Relaxed structures from a DFT study of CH3C(CH2)CH3 adsorbed on Ru(10-11)

They can include metastable forms and reference structures, such as a clean host or a free molecule. Learned potentials proposed many of the starting structures, and made any amorphous part.

A slab (C4H8Ru56), relaxed in rev-vdW-DF2 with the first 28 atoms held:
68
Lattice="9.7555 0 0 -4.8777 9.4871 0 0 0 22.5" pbc="T T F"
Ru 3.493 0 6
Ru 8.371 1.355 6
Ru 3.493 2.711 6
Ru -1.385 4.066 6
Ru 3.493 5.421 6
Ru -1.385 6.777 6
Ru 3.493 8.132 6
Ru 0.866 0 6.343
Ru 5.743 1.355 6.343
Ru 0.866 2.711 6.343
Ru 5.744 4.066 6.343
Ru 0.866 5.421 6.343
Ru 5.744 6.777 6.343
Ru 0.866 8.132 6.343
Ru 7.241 0 8.058
Ru 2.363 1.355 8.058
Ru 7.241 2.711 8.058
Ru 2.363 4.066 8.058
Ru -2.515 5.421 8.058
Ru 2.363 6.777 8.058
Ru -2.515 8.132 8.058
Ru 4.614 0 8.401
Ru -0.264 1.355 8.401
Ru 4.614 2.711 8.401
Ru -0.264 4.066 8.401
Ru 4.614 5.421 8.401
Ru -0.264 6.777 8.401
Ru 4.614 8.132 8.401
Ru 1.232 0.008 10.141
Ru 6.109 1.362 10.173
Ru 1.22 2.712 10.156
Ru 6.097 4.072 10.154
Ru 1.217 5.429 10.155
Ru 6.103 6.787 10.154
Ru 1.229 8.143 10.162
Ru 3.491 1.364 10.485
Ru 8.339 2.709 10.493
Ru 3.47 4.08 10.483
Ru -1.405 5.421 10.49
Ru 3.466 6.781 10.494
Ru -1.39 8.138 10.485
Ru 3.478 9.479 10.469
Ru 0.14 1.359 12.128
Ru 4.996 2.741 12.139
Ru 0.128 4.063 12.145
Ru 5.006 5.437 12.147
Ru 0.129 6.776 12.143
Ru 5.032 8.132 12.125
Ru 4.983 0.003 12.158
Ru 2.337 0.008 12.417
Ru 2.343 2.718 12.427
Ru 7.214 4.098 12.426
Ru 2.34 5.417 12.43
Ru -2.529 6.785 12.43
Ru 7.252 1.379 12.544
Ru 2.369 8.107 12.469
C 7.669 0.084 14.276
H 4.929 0.069 14.409
H 2.33 8.54 14.438
H 8.714 0.104 14.599
C 6.809 1.185 14.661
C 5.378 0.882 15.034
H 4.73 1.769 14.952
H 8.469 2.492 15.198
H 6.857 3.251 15.323
C 7.419 2.313 15.468
H 5.323 0.511 16.077
H 7.375 2.067 16.547

A slab (C4H8Ru56), relaxed in rev-vdW-DF2 with the first 28 atoms held:
68
Lattice="9.7555 0 0 -4.8777 9.4871 0 0 0 22.5" pbc="T T F"
Ru 3.493 0 6
Ru 8.371 1.355 6
Ru 3.493 2.711 6
Ru -1.385 4.066 6
Ru 3.493 5.421 6
Ru -1.385 6.777 6
Ru 3.493 8.132 6
Ru 0.866 0 6.343
Ru 5.743 1.355 6.343
Ru 0.866 2.711 6.343
Ru 5.744 4.066 6.343
Ru 0.866 5.421 6.343
Ru 5.744 6.777 6.343
Ru 0.866 8.132 6.343
Ru 7.241 0 8.058
Ru 2.363 1.355 8.058
Ru 7.241 2.711 8.058
Ru 2.363 4.066 8.058
Ru -2.515 5.421 8.058
Ru 2.363 6.777 8.058
Ru -2.515 8.132 8.058
Ru 4.614 0 8.401
Ru -0.264 1.355 8.401
Ru 4.614 2.711 8.401
Ru -0.264 4.066 8.401
Ru 4.614 5.421 8.401
Ru -0.264 6.777 8.401
Ru 4.614 8.132 8.401
Ru 1.227 5.425 10.147
Ru 1.219 0.007 10.152
Ru 6.1 1.365 10.155
Ru 1.223 2.723 10.151
Ru 6.095 4.067 10.152
Ru 6.101 6.788 10.162
Ru 1.22 8.137 10.152
Ru 8.347 0.012 10.488
Ru 3.47 1.354 10.488
Ru 8.347 2.715 10.488
Ru 3.498 4.077 10.498
Ru -1.408 5.431 10.474
Ru 3.489 6.774 10.487
Ru -1.406 8.139 10.491
Ru 0.139 1.372 12.147
Ru 5 2.683 12.145
Ru 0.132 4.069 12.14
Ru 0.139 6.777 12.139
Ru 4.984 8.167 12.138
Ru 0.137 9.483 12.144
Ru 5.006 5.431 12.189
Ru 2.34 0.007 12.423
Ru 7.232 1.336 12.427
Ru 2.339 2.723 12.426
Ru 2.334 5.426 12.42
Ru 2.336 8.131 12.428
Ru 7.261 4.037 12.529
Ru -2.504 6.828 12.453
C 6.373 5.376 14.05
H 5.241 5.478 14.201
H -2.9 6.342 14.413
C 6.926 4.149 14.649
H 5.004 3.106 14.696
H -0.858 5.022 14.987
H 6.377 2.166 15.337
C 5.947 3.178 15.27
C -1.539 4.282 15.431
H -1.012 3.318 15.483
H 5.689 3.503 16.298
H -1.767 4.596 16.469

A slab (C4H8Ru56), relaxed in rev-vdW-DF2 with the first 28 atoms held:
68
Lattice="9.7555 0 0 -4.8777 9.4871 0 0 0 22.5" pbc="T T F"
Ru 3.493 0 6
Ru 8.371 1.355 6
Ru 3.493 2.711 6
Ru -1.385 4.066 6
Ru 3.493 5.421 6
Ru -1.385 6.777 6
Ru 3.493 8.132 6
Ru 0.866 0 6.343
Ru 5.743 1.355 6.343
Ru 0.866 2.711 6.343
Ru 5.744 4.066 6.343
Ru 0.866 5.421 6.343
Ru 5.744 6.777 6.343
Ru 0.866 8.132 6.343
Ru 7.241 0 8.058
Ru 2.363 1.355 8.058
Ru 7.241 2.711 8.058
Ru 2.363 4.066 8.058
Ru -2.515 5.421 8.058
Ru 2.363 6.777 8.058
Ru -2.515 8.132 8.058
Ru 4.614 0 8.401
Ru -0.264 1.355 8.401
Ru 4.614 2.711 8.401
Ru -0.264 4.066 8.401
Ru 4.614 5.421 8.401
Ru -0.264 6.777 8.401
Ru 4.614 8.132 8.401
Ru 1.23 5.432 10.149
Ru 6.08 6.783 10.115
Ru 1.23 8.137 10.147
Ru 1.22 0.002 10.167
Ru 6.093 1.36 10.152
Ru 1.216 2.721 10.153
Ru 6.1 4.081 10.166
Ru 8.363 0 10.489
Ru 3.467 1.356 10.491
Ru 8.347 2.719 10.488
Ru 3.486 4.077 10.492
Ru -1.409 5.441 10.491
Ru 3.492 6.782 10.5
Ru -1.412 8.123 10.494
Ru 0.128 1.373 12.147
Ru 5.007 2.705 12.145
Ru 0.135 4.081 12.142
Ru 0.145 6.783 12.148
Ru 0.138 9.483 12.141
Ru 5.021 5.405 12.173
Ru 5.02 8.159 12.173
Ru 2.38 0.063 12.434
Ru 7.216 1.354 12.427
Ru 2.337 2.727 12.427
Ru 7.259 4.016 12.433
Ru 2.333 5.427 12.424
Ru 2.332 8.142 12.422
Ru -2.465 6.779 12.527
C 5.661 6.794 13.987
H 5.032 5.873 14.204
H 5.023 7.719 14.181
C -2.777 6.811 14.641
H 7.06 4.636 14.849
H -2.72 8.992 14.797
C -2.354 8.088 15.33
H -1.245 5.5 15.435
C -2.34 5.555 15.361
H -1.259 8.155 15.403
H -2.759 5.532 16.387
H -2.774 8.134 16.354

A slab (C4H8Ru56), relaxed in rev-vdW-DF2 with the first 28 atoms held:
68
Lattice="9.7555 0 0 -4.8777 9.4871 0 0 0 22.5" pbc="T T F"
Ru 3.493 0 6
Ru 8.371 1.355 6
Ru 3.493 2.711 6
Ru -1.385 4.066 6
Ru 3.493 5.421 6
Ru -1.385 6.777 6
Ru 3.493 8.132 6
Ru 0.866 0 6.343
Ru 5.743 1.355 6.343
Ru 0.866 2.711 6.343
Ru 5.744 4.066 6.343
Ru 0.866 5.421 6.343
Ru 5.744 6.777 6.343
Ru 0.866 8.132 6.343
Ru 7.241 0 8.058
Ru 2.363 1.355 8.058
Ru 7.241 2.711 8.058
Ru 2.363 4.066 8.058
Ru -2.515 5.421 8.058
Ru 2.363 6.777 8.058
Ru -2.515 8.132 8.058
Ru 4.614 0 8.401
Ru -0.264 1.355 8.401
Ru 4.614 2.711 8.401
Ru -0.264 4.066 8.401
Ru 4.614 5.421 8.401
Ru -0.264 6.777 8.401
Ru 4.614 8.132 8.401
Ru 1.228 0.006 10.148
Ru 6.098 1.363 10.146
Ru 1.229 2.718 10.15
Ru 6.103 4.068 10.15
Ru 1.215 5.429 10.155
Ru 6.092 6.784 10.155
Ru 1.223 8.144 10.151
Ru 8.373 0.028 10.504
Ru 3.466 1.36 10.482
Ru -1.382 2.693 10.504
Ru 3.473 4.074 10.489
Ru -1.409 5.432 10.482
Ru 3.467 6.777 10.482
Ru -1.403 8.134 10.489
Ru 5.006 0 12.143
Ru 5.007 2.723 12.143
Ru 0.121 4.107 12.134
Ru 5.014 5.422 12.146
Ru 0.134 6.789 12.147
Ru 5 8.103 12.134
Ru 0.108 1.364 12.29
Ru 7.192 1.363 12.419
Ru 2.383 2.752 12.449
Ru 7.21 4.074 12.421
Ru 2.343 5.445 12.425
Ru -2.536 6.768 12.427
Ru 2.335 8.138 12.419
Ru -2.497 9.457 12.449
C 1.425 1.365 14.046
H 2.003 0.44 14.386
H 2.003 2.29 14.387
C 0.019 1.368 14.477
H -0.075 3.544 14.689
H 4.79 8.68 14.692
H 8.165 0.054 15.114
C -0.487 2.629 15.149
H 8.17 2.694 15.102
C 9.264 0.111 15.153
H 9.562 0.116 16.221
H -0.195 2.624 16.218

A slab (C4H8Ru56), relaxed in rev-vdW-DF2 with the first 28 atoms held:
68
Lattice="9.7555 0 0 -4.8777 9.4871 0 0 0 22.5" pbc="T T F"
Ru 3.493 0 6
Ru 8.371 1.355 6
Ru 3.493 2.711 6
Ru -1.385 4.066 6
Ru 3.493 5.421 6
Ru -1.385 6.777 6
Ru 3.493 8.132 6
Ru 0.866 0 6.343
Ru 5.743 1.355 6.343
Ru 0.866 2.711 6.343
Ru 5.744 4.066 6.343
Ru 0.866 5.421 6.343
Ru 5.744 6.777 6.343
Ru 0.866 8.132 6.343
Ru 7.241 0 8.058
Ru 2.363 1.355 8.058
Ru 7.241 2.711 8.058
Ru 2.363 4.066 8.058
Ru -2.515 5.421 8.058
Ru 2.363 6.777 8.058
Ru -2.515 8.132 8.058
Ru 4.614 0 8.401
Ru -0.264 1.355 8.401
Ru 4.614 2.711 8.401
Ru -0.264 4.066 8.401
Ru 4.614 5.421 8.401
Ru -0.264 6.777 8.401
Ru 4.614 8.132 8.401
Ru 6.102 1.366 10.132
Ru 6.106 4.063 10.146
Ru 1.223 0.015 10.159
Ru 1.229 2.704 10.165
Ru 1.22 5.428 10.154
Ru 6.097 6.787 10.153
Ru 1.233 8.149 10.159
Ru 8.343 0.024 10.503
Ru 3.49 1.358 10.485
Ru -1.39 2.724 10.476
Ru 3.471 4.075 10.483
Ru -1.403 5.429 10.482
Ru 3.469 6.786 10.488
Ru -1.4 8.134 10.48
Ru 4.992 0.007 12.14
Ru 5.033 2.706 12.144
Ru 0.142 4.086 12.13
Ru 5.013 5.42 12.144
Ru 0.128 6.781 12.141
Ru 5.03 8.12 12.128
Ru 0.134 1.361 12.205
Ru 2.378 2.722 12.43
Ru 7.217 4.094 12.421
Ru 2.347 5.415 12.424
Ru -2.529 6.774 12.424
Ru 2.36 8.115 12.449
Ru -2.51 9.486 12.43
Ru 7.235 1.36 12.57
H -0.199 0.93 14.3
C 8.62 1.552 14.264
H 3.248 8.317 14.335
H -0.976 2.573 14.625
C 7.396 0.889 14.673
H 1.534 8.459 14.992
C 2.543 8.902 15
H 6.429 2.739 15.298
H 5.406 1.29 15.438
C 6.434 1.669 15.547
H 2.967 8.719 16.008
H 6.725 1.56 16.61
